Relaxed crystal structures

Hf4C2O (C2/m), relaxed in r2SCAN:
{"group": "C2/m", "cell": {"a": 12.072, "b": 3.23, "c": 5.612, "beta": 117.38}, "sites": [["Hf", "4i", 0.1303, 0, 0.8033], ["Hf", "4i", 0.3681, 0, 0.7047], ["C", "4i", 0.2568, 0, 0.2577], ["O", "2a", 0, 0, 0]]}

Hf4C3O (Pm-3m), relaxed in r2SCAN:
{"group": "Pm-3m", "cell": {"a": 4.609}, "sites": [["Hf", "1b", 0.5, 0.5, 0.5], ["Hf", "3d", 0.5, 0, 0], ["C", "3c", 0, 0.5, 0.5], ["O", "1a", 0, 0, 0]]}

Hf4C3O (Pm-3m), relaxed in PBEsol:
{"group": "Pm-3m", "cell": {"a": 4.579}, "sites": [["Hf", "1b", 0.5, 0.5, 0.5], ["Hf", "3d", 0.5, 0, 0], ["C", "3c", 0, 0.5, 0.5], ["O", "1a", 0, 0, 0]]}

Hf4Ni2O (Fd-3m), relaxed in r2SCAN:
{"group": "Fd-3m", "origin": 2, "cell": {"a": 12.045}, "sites": [["Hf", "48f", 0.3116, 0.125, 0.125], ["Hf", "16d", 0.5, 0.5, 0.5], ["Ni", "32e", 0.2802, 0.2802, 0.2802], ["O", "16c", 0, 0, 0]]}

Hf2CN (Fd-3m), relaxed in r2SCAN:
{"group": "Fd-3m", "origin": 2, "cell": {"a": 9.172}, "sites": [["Hf", "32e", 0.2486, 0.2486, 0.2486], ["C", "16c", 0, 0, 0], ["N", "16d", 0.5, 0.5, 0.5]]}

Hf3AlC (Pm-3m), relaxed in r2SCAN:
{"group": "Pm-3m", "cell": {"a": 4.447}, "sites": [["Al", "1a", 0, 0, 0], ["Hf", "3c", 0, 0.5, 0.5], ["C", "1b", 0.5, 0.5, 0.5]]}

HfC (P63/mmc), relaxed in r2SCAN:
{"group": "P6_3/mmc", "cell": {"a": 3.27, "c": 11.141}, "sites": [["Hf", "4f", "1/3", "2/3", 0.1197], ["C", "2a", 0, 0, 0], ["C", "2d", "1/3", "2/3", 0.75]]}

HfC (P63/mmc), relaxed in r2SCAN:
{"group": "P6_3/mmc", "cell": {"a": 3.84, "c": 4.628}, "sites": [["Hf", "2c", "1/3", "2/3", 0.25], ["C", "2d", "1/3", "2/3", 0.75]]}
